Relaxed structures: amorphous Si36Ba28B26La10 oxide

A learned potential made each cell by melting and quenching, and DFT then relaxed it at 0 K.

A cell of the glass, with its volume free (B10Ba11La4O60Si14), relaxed in r2SCAN+rVV10:
99
Lattice="11.4634 0 0 0 11.4634 0 0 0 11.4634" pbc="T T T"
Si 8.008 5.815 0.015
O 7.723 9.794 0.092
Si 0.472 4.338 0.162
O 5.361 9.687 0.247
O 3.949 6.813 0.51
O 1.482 0.75 0.621
Si 2.461 2.106 0.622
Si 9.206 3.243 0.594
O 9.953 7.712 0.677
B 6.505 10.071 0.87
O 8.633 4.7 1.012
O 7.671 7.098 1.04
Si 1.542 10.606 1.01
O 1.885 7.511 1.436
B 3.259 7.428 1.511
B 8.806 7.797 1.504
O 0.372 4.846 1.667
O 0.178 10.074 1.686
O 9.392 2.345 1.895
O 2.671 2.593 2.147
O 2.796 10.415 2.081
O 6.64 10.616 2.089
Ba 9.308 11.037 2.258
Ba 5.682 5.284 2.468
O 3.914 8.038 2.583
O 8.931 8.37 2.686
Ba 4.641 0.964 2.84
La 0.014 7.847 2.865
O 6.413 3.024 3.242
B 9.757 2.422 3.252
Si 3.136 9.327 3.299
O 11.019 2.573 3.616
La 1.422 4.014 3.565
O 3.547 5.061 3.91
O 1.759 8.88 4.031
O 8.787 1.999 4.115
Si 7.155 2.235 4.433
O 4.101 10.035 4.373
O 0.126 6.013 4.48
O 6.515 0.776 4.637
Ba 6.723 9.781 4.631
O 9.594 10.545 4.804
O 5.687 6.086 5.1
O 2.231 2.372 5.316
Si 4.232 5.475 5.303
O 10.46 8.13 5.301
Ba 11.103 1.176 5.814
O 7.195 3.114 5.822
Si 10.931 6.636 5.821
Si 9.999 9.557 5.995
O 3.218 6.585 6.068
O 4.127 4.152 6.349
Si 2.764 3.237 6.538
Ba 2.367 9.518 6.492
O 9.82 5.862 6.624
O 1.596 4.478 6.695
O 8.608 9.185 6.84
O 9.612 2.729 6.917
O 0.738 6.977 6.893
O 11.179 10.118 6.938
Si 2.024 6.013 7.011
Ba 7.3 5.976 7.123
Si 8.04 2.67 7.177
O 7.738 1.07 7.473
B 6.496 0.535 7.75
O 6.458 10.555 7.662
O 2.837 2.441 7.952
O 5.427 1.205 8.135
Si 7.663 9.53 8.133
O 2.2 0.101 8.175
B 1.828 1.417 8.171
O 0.543 1.808 8.31
O 7.592 3.7 8.337
Ba 10.72 4.234 8.517
O 2.584 6.128 8.533
O 6.975 8.182 8.626
O 4.971 6.121 8.73
B 3.839 6.812 8.702
O 3.688 8.133 9.085
O 8.552 10.224 9.311
Ba 5.2 3.433 9.45
Ba 11.242 10.953 9.489
Ba 4.189 11.161 9.873
O 10.833 8.067 9.961
O 7.027 0.401 10.436
O 9.068 6.402 10.362
La 1.634 7.542 10.54
La 5.733 7.677 10.548
O 0.529 5.524 10.553
B 8.075 10.741 10.552
B 9.99 7.415 10.741
B 8.052 1.201 10.857
O 6.583 5.405 10.935
O 9.13 0.337 11.05
O 1.835 9.88 11.039
O 8.048 2.528 11.137
O 10.553 3.444 11.201
O 1.664 3.28 11.27
O 3.868 1.778 11.365

A cell of the glass, with its volume free (B10Ba11La4O60Si14), relaxed in r2SCAN+rVV10:
99
Lattice="11.5229 0 0 0 11.5229 0 0 0 11.5229" pbc="T T T"
O 8.516 1.18 0.01
O 0.484 7.523 0.064
B 9.748 0.77 0.411
Si 7.055 1.879 0.405
O 10.012 10.936 0.415
O 10.791 1.599 0.655
O 3.903 1.791 0.689
O 4.749 6.976 0.696
O 8.012 9.194 0.718
B 0.34 8.526 0.938
O 0.719 3.772 1.022
Ba 10.388 5.919 1.302
O 1.232 9.423 1.385
Si 9.346 9.812 1.434
Ba 5.209 4.475 1.486
O 10.488 8.634 1.507
Ba 3.74 9.028 1.93
O 6.778 1.822 1.955
Si 3.56 1.563 2.281
O 1.985 1.283 2.613
O 4.313 0.212 2.777
O 9.006 10.388 2.86
O 3.887 2.922 3.11
O 2.874 5.527 3.098
O 0.644 6.392 3.224
La 1.338 3.648 3.301
B 1.985 6.523 3.445
O 9.105 6.242 3.645
O 6.46 5.053 3.748
Ba 6.717 11.459 3.699
O 2.527 7.686 4.046
O 10.601 3.95 4.185
Ba 10.754 8.778 4.234
Si 7.63 5.846 4.429
O 4.692 9.648 4.399
La 2.869 0.087 4.704
Si 9.993 5.301 4.751
O 7.079 7.241 5.029
O 1.615 9.718 5.077
O 1.933 2.379 5.329
Ba 4.101 4.66 5.278
B 2.205 8.391 5.297
O 8.544 4.986 5.541
B 4.614 9.007 5.567
O 8.279 9.485 5.591
O 1.618 5.28 5.688
O 10.898 6.218 5.724
B 0.804 6.312 5.802
O 5.044 0.715 5.868
O 10.177 10.933 5.856
B 8.848 10.76 5.974
O 1.178 7.636 6.095
O 3.449 8.523 6.13
Ba 9.195 2.463 6.176
Si 7.239 8.373 6.166
O 7.969 0.197 6.371
O 5.728 8.895 6.446
Si 1.709 2.027 6.877
B 5.44 0.296 7
O 2.096 0.465 7.036
O 0.172 2.286 7.414
La 0.49 10.2 7.399
O 7.81 7.75 7.533
O 7.317 3.631 7.686
O 2.66 2.954 7.828
O 10.342 8.65 7.84
B 6.021 3.702 7.87
O 5.311 4.944 7.878
O 5.231 2.588 8.113
O 5.691 11.282 8.116
Si 9.165 7.791 8.473
O 9.506 2.426 8.801
Si 11.011 1.873 8.876
Si 3.812 2.696 8.925
O 9.625 6.323 8.909
Ba 4.149 9.183 8.904
O 11.011 0.266 9.043
O 3.464 6.607 8.974
O 1.655 9.415 9.124
Ba 8.145 11.435 9.142
Si 4.483 5.44 9.236
Ba 0.862 6.937 9.158
O 3.658 1.328 9.755
La 8.307 4.561 9.777
O 8.604 8.675 9.783
O 3.862 4.036 9.855
O 0.417 2.535 10.08
O 5.666 5.874 10.293
O 6.181 8.161 10.701
O 6.074 0.856 11.006
Si 4.446 0.716 11.087
B 5.492 7.006 11.138
Si 7.792 8.069 11.077
Ba 1.263 11.241 11.07
O 10.023 3.993 11.177
O 6.934 3.33 11.25
O 3.926 10.744 11.253
Si 11.273 3.051 11.511
O 8.168 6.57 11.454

A cell of the glass, with its volume free (B10Ba11La4O60Si14), relaxed in r2SCAN+rVV10:
99
Lattice="11.3602 0 0 0 11.3602 0 0 0 11.3602" pbc="T T T"
O 10.897 0.617 0.08
Ba 8.915 7.809 0.052
B 10.213 10.721 0.083
O 3.078 8.164 0.411
Ba 6.563 4.159 0.574
O 7.641 1.317 0.656
Si 0.972 0.959 0.828
O 2.053 3.994 0.783
O 10.35 9.834 1.06
O 1.702 10.966 1.186
O 7.234 9.448 1.423
O 4.658 10.952 1.419
O 4.303 5.069 1.591
B 8.2 1.175 1.87
Ba 10.807 4.846 1.866
Si 3.094 4.146 2.046
O 1.359 6.856 2.014
Ba 4.981 7.646 1.967
O 0.543 1.856 2.149
O 9.317 1.91 2.224
O 9.188 6.847 2.394
O 3.622 2.72 2.687
O 7.874 4.864 2.814
Si 7.214 10.147 2.842
O 7.695 0.347 2.877
Ba 0.689 9.39 2.94
B 8.253 6.144 3.039
Si 4.414 10.925 3.001
Si 10.639 1.86 3.2
O 2.152 4.756 3.266
Si 2.034 6.433 3.407
O 5.747 10.069 3.607
O 3.112 10.298 3.668
O 4.691 0.991 3.881
B 4.026 2.179 3.865
O 10.619 3.205 4.047
O 3.396 6.997 3.988
O 8.128 9.454 4.014
O 10.711 0.505 4.126
O 7.663 6.757 4.236
O 0.804 6.647 4.515
Si 8.348 8.099 4.866
O 9.951 8.05 5.023
O 3.762 2.767 5.118
Ba 8.412 4.123 5.284
Si 10.996 6.948 5.628
Ba 1.262 4.128 5.731
Si 10.903 0.303 5.764
O 10.301 5.572 5.965
O 0.535 10.443 6.088
O 5.948 3.891 6.164
Ba 7.141 11.21 6.159
O 0.276 1.698 6.276
O 7.571 8.302 6.293
Ba 3.05 10.724 6.261
O 9.522 0.044 6.544
Si 4.698 2.985 6.477
Ba 4.552 6.446 6.727
O 0.324 7.798 6.828
O 5.072 1.506 7.145
O 2.946 8.431 7.131
O 2.092 5.955 7.468
O 3.659 3.675 7.577
B 0.636 1.879 7.654
Si 1.742 7.501 7.685
O 2.016 1.333 7.983
O 0.448 3.25 8.002
Si 7.636 8.374 7.973
La 10.799 9.633 8.302
O 7.202 9.886 8.306
O 6.509 7.308 8.51
O 9.104 8.054 8.521
O 11.315 0.934 8.605
B 1.285 0.477 8.796
Si 5.475 1.464 8.795
O 7.065 1.377 8.931
B 3.718 3.452 8.971
B 0.086 3.88 9.147
O 10.353 4.693 9.079
O 1.231 7.968 9.162
O 1.55 10.648 9.289
O 4.902 2.875 9.424
O 4.802 0.2 9.501
O 4.257 6.509 9.537
O 2.752 3.779 9.84
Ba 9.29 2.081 9.975
Si 5.601 7.286 9.96
O 9.382 10.535 10.334
O 0.501 3.557 10.42
B 10.066 5.217 10.382
O 5.443 8.852 10.409
La 6.83 10.701 10.615
La 2.12 6.46 10.801
B 1.867 3.21 10.887
O 10.886 6.158 10.913
La 3.266 10.182 10.924
O 9.036 4.641 11.057
O 6.463 6.572 11.137
O 1.94 1.801 11.164

A cell of the glass, with its volume free (B10Ba11La4O60Si14), relaxed in r2SCAN+rVV10:
99
Lattice="11.4786 0 0 0 11.4786 0 0 0 11.4786" pbc="T T T"
O 6.695 1.628 0.048
B 6.837 8.768 0.235
Ba 0.73 9.407 0.291
B 9.686 7.68 0.444
O 3.367 6.98 0.483
O 6.93 10.028 0.623
O 9.642 8.956 0.724
O 9.915 1.615 0.762
Ba 1.155 5.345 0.896
O 8.89 6.651 0.858
B 6.566 2.546 1.038
Si 9.094 2.94 1.046
O 5.52 3.425 1.141
O 6.789 7.744 1.206
B 7.677 6.718 1.49
Ba 0.998 1.441 1.69
Ba 4.438 9.905 1.651
La 4.988 5.55 1.776
O 7.703 2.766 1.885
O 9.988 4.03 1.908
O 7.315 5.808 2.411
O 2.036 10.365 2.439
O 10.821 11.061 2.644
O 11.034 6.156 2.946
O 2.936 4.973 3.017
Ba 8.277 10.237 2.985
O 0.823 8.425 3.054
O 0.62 3.785 3.186
Si 10.666 4.565 3.261
O 4.726 7.604 3.346
B 1.198 9.79 3.3
O 5.567 10.91 3.686
O 2.647 2.337 3.906
Si 2.156 3.841 3.926
Si 11.177 7.532 3.89
O 9.715 8.163 4.028
B 10.955 11.079 3.986
B 5.569 8.21 4.218
O 6.918 8.221 4.152
O 0.663 10.376 4.468
O 9.876 4.501 4.649
La 8.144 6.397 4.596
O 10.066 0.061 4.895
O 5.872 5.312 5.202
Ba 2.976 6.906 5.199
Si 5.429 10.56 5.229
O 0.312 7.101 5.31
O 4.997 8.914 5.347
O 1.906 4.439 5.423
B 5.786 4.217 5.834
O 6.969 10.779 5.865
Ba 8.626 1.995 6.11
O 4.389 11.217 6.264
O 5.74 3.116 6.439
Ba 3.129 1.939 6.634
La 0.002 5.15 6.685
O 10.94 2.816 6.917
O 8.869 6.387 6.858
Ba 10.884 9.953 6.881
O 8.158 8.88 7.27
Si 7.536 10.432 7.374
O 1.957 6.264 7.561
O 1.918 8.946 7.587
O 8.758 11.421 7.701
Si 8.12 7.366 7.877
O 0.49 0.831 8.341
Si 0.023 2.393 8.35
O 6.608 6.891 8.291
Si 1.475 7.588 8.295
La 4.208 9.845 8.26
O 11.29 7.393 8.426
O 8.275 3.58 8.46
O 6.391 10.494 8.482
O 1.206 3.496 8.628
O 3.12 0.252 8.811
O 3.658 2.986 9.073
O 8.884 7.395 9.333
O 10.328 5.123 9.365
O 4.361 7.378 9.409
B 0.427 0.041 9.511
O 10.418 2.506 9.55
Si 9.355 3.756 9.6
Si 10.324 6.737 9.57
O 11.024 10.544 9.647
Ba 5.991 3.347 9.751
Si 2.414 3.62 9.809
Si 5.944 7.014 9.789
O 1.877 7.646 9.905
B 2.714 11.33 10.034
O 2.765 5.235 10.101
Si 3.185 6.77 10.384
O 6.526 8.398 10.422
O 1.41 0.259 10.507
Ba 8.51 11.454 10.549
O 3.34 10.349 10.726
O 5.904 5.77 10.766
O 8.762 3.778 11.112
O 10.781 7.149 11.081
O 1.802 3.172 11.227

A cell of the glass, with its volume free (B10Ba11La4O60Si14), relaxed in r2SCAN+rVV10:
99
Lattice="11.5494 0 0 0 11.5494 0 0 0 11.5494" pbc="T T T"
O 11.239 3.498 0.059
Si 1.945 10.26 0.179
Si 9.703 3.163 0.377
O 1.75 0.234 0.471
O 9.26 1.621 0.723
O 3.152 4.881 0.69
O 8.43 7.698 0.668
O 2.344 9.216 1.323
O 7.107 9.357 1.33
O 9.057 4.019 1.574
Ba 1.399 2.405 1.771
B 8.095 8.394 1.827
O 4.1 1.899 1.882
Ba 4.6 10.724 1.852
B 3.365 5.103 2.003
Ba 7.157 5.534 2.071
O 4.239 6.244 2.308
Ba 0.902 7.095 2.597
La 8.361 2.088 3.006
O 2.768 4.469 3.029
O 6.249 0.894 3.065
Si 5.147 2.102 3.072
O 8.355 8.096 3.081
O 5.887 3.538 3.208
O 4.936 8.335 3.166
B 4.188 7.256 3.369
O 1.651 0.534 3.724
O 10.864 2.545 3.679
O 11.092 5.334 3.696
B 2.289 10.964 4.061
Si 10.403 4.009 4.244
O 8.735 0.105 4.316
O 8.786 4.086 4.31
O 1.703 9.745 4.319
O 3.685 11.005 4.312
O 3.38 6.939 4.444
Ba 6.781 9.758 4.375
O 4.33 1.987 4.567
O 11.23 8.219 4.562
O 10.944 10.914 4.796
La 4.064 4.485 5.02
Si 0.281 9.563 5.149
B 9.608 11.13 5.149
Si 3.969 0.653 5.429
La 0.586 1.603 5.529
Ba 9.561 6.651 5.488
O 1.901 3.818 5.688
O 10.872 3.903 5.898
O 7.245 7.65 5.87
O 5.265 0.053 6.244
O 2.689 0.843 6.363
La 2.412 7.722 6.544
O 9.265 10.74 6.453
Si 0.726 4.449 6.596
O 5.541 3.414 6.733
O 0.687 9.463 6.707
O 3.763 5.702 7.016
O 0.609 5.994 6.97
O 3.878 9.439 7.059
O 10.99 0.582 7.388
Si 7.197 8.175 7.352
O 6.579 9.691 7.367
Si 5.106 10.395 7.353
B 10.087 11.158 7.495
B 6.016 2.857 7.747
O 0.778 3.466 7.965
O 8.75 8.203 7.967
O 6.326 7.282 8.374
Si 3.486 5.672 8.589
Ba 1.726 11.208 8.56
B 1.939 3.209 8.741
O 6.449 2.323 8.808
O 9.826 10.563 8.754
O 4.907 11.103 8.793
O 2.724 7.04 8.956
O 2.624 4.389 9.123
O 2.316 2.052 9.216
Si 9.372 9.061 9.206
O 7.573 5.204 9.447
O 4.859 5.504 9.525
Si 6.321 6.226 9.584
O 10.61 8.216 9.823
Ba 11.317 5.344 9.863
Ba 7.954 0.769 10.275
O 8.16 9.341 10.257
Si 4.868 10.67 10.35
O 8.932 3.571 10.455
B 7.687 4.211 10.458
B 0.169 8.368 10.713
O 0.754 9.632 10.727
O 3.31 10.212 10.657
O 5.693 9.331 10.771
Ba 4.384 2.856 10.939
O 6.42 7.064 10.986
O 5.452 0.355 11.169
O 6.723 4.007 11.349
Si 7.144 8.578 11.349
O 0.6 7.306 11.39
Ba 3.567 7.377 11.399

A cell of the glass, with its volume free (B11Ba11La3O60Si14), relaxed in r2SCAN+rVV10:
99
Lattice="11.2746 0 0 0 11.2746 0 0 0 11.2746" pbc="T T T"
Ba 5.934 4.775 0.12
La 10.44 5.435 0.07
O 3.539 3.463 0.251
O 8.387 8.134 0.523
B 8.949 9.406 0.864
O 10.268 9.572 1.035
O 9.417 1.513 1.061
O 8.215 5.66 1.093
O 5.131 0.271 1.173
O 8.064 10.368 1.277
O 4.317 6.736 1.405
O 0.515 6.613 1.743
Si 8.137 7.079 1.771
O 7.38 3.008 1.866
O 10.098 3.868 1.999
Si 8.988 2.743 2.084
O 4.883 9.189 2.341
Ba 2.892 4.672 2.432
Si 5.122 7.587 2.48
O 6.732 7.325 2.566
Si 5.051 10.794 2.577
O 5.499 4.201 2.774
O 9.344 7.291 2.868
O 1.28 10.483 2.851
La 9.916 10.859 2.949
B 6.584 3.478 2.982
O 1.755 1.816 3.076
Si 10.981 6.994 3.074
O 3.76 0.055 3.441
B 1.302 9.201 3.381
O 9.027 1.947 3.526
O 6.323 11.132 3.508
Si 2.191 0.407 3.622
O 0.098 8.586 3.565
O 2.484 8.626 3.679
O 4.54 7.119 3.986
O 7.065 3.208 4.257
Ba 0.041 3.368 4.345
O 11.137 6.006 4.306
O 8.478 10.03 4.634
B 8.163 2.336 4.708
Si 3.448 8.008 4.823
O 3.208 4.359 4.859
Si 7.169 10.945 4.868
O 10.888 0.516 5.038
O 1.925 11.226 5.224
O 7.644 1.163 5.377
O 9.045 3.078 5.618
Ba 5.732 5.243 5.65
O 4.283 9.124 5.624
Ba 9.254 7.427 5.73
B 0.629 0.067 5.76
O 2.527 7.096 5.76
O 6.267 10.479 6.133
Si 2.682 3.813 6.234
O 1.83 2.465 6.255
O 6.973 8.11 6.508
O 8.178 5.091 6.615
B 8.675 3.863 6.709
Si 5.568 8.894 6.71
Ba 4.022 0.674 6.815
O 1.677 4.931 6.981
Si 1.849 6.553 7.116
O 0.391 10.864 7.065
O 4.04 3.56 7.167
O 0.409 7.26 7.329
O 4.859 7.352 7.355
Ba 8.877 11.038 7.539
O 8.971 3.192 7.927
O 9.636 8.6 8.147
O 5.022 9.734 8.064
B 1.198 10.566 8.203
Ba 0.571 2.571 8.433
O 2.777 6.866 8.416
B 4.101 3.974 8.536
B 4.171 7.215 8.546
O 2.107 0.183 8.594
Si 11.085 8.131 8.641
O 0.898 9.387 8.87
O 5.103 4.684 8.956
B 5.718 10.525 8.971
Ba 7.32 7.453 9.145
O 2.94 3.557 9.249
O 7 10.193 9.338
O 5.131 0.393 9.434
Si 8.54 3.618 9.473
O 8.558 5.2 9.689
O 4.645 7.414 9.773
O 9.39 0.637 9.884
O 11.181 7.202 9.938
O 7.315 2.796 10.072
O 9.935 3.15 10.325
B 2.693 4.004 10.612
O 0.524 1.456 10.9
Si 10.226 1.564 10.879
O 1.637 4.811 10.864
Ba 2.338 7.57 11.035
La 7.065 0.63 11.056
Ba 3.017 0.906 11.061
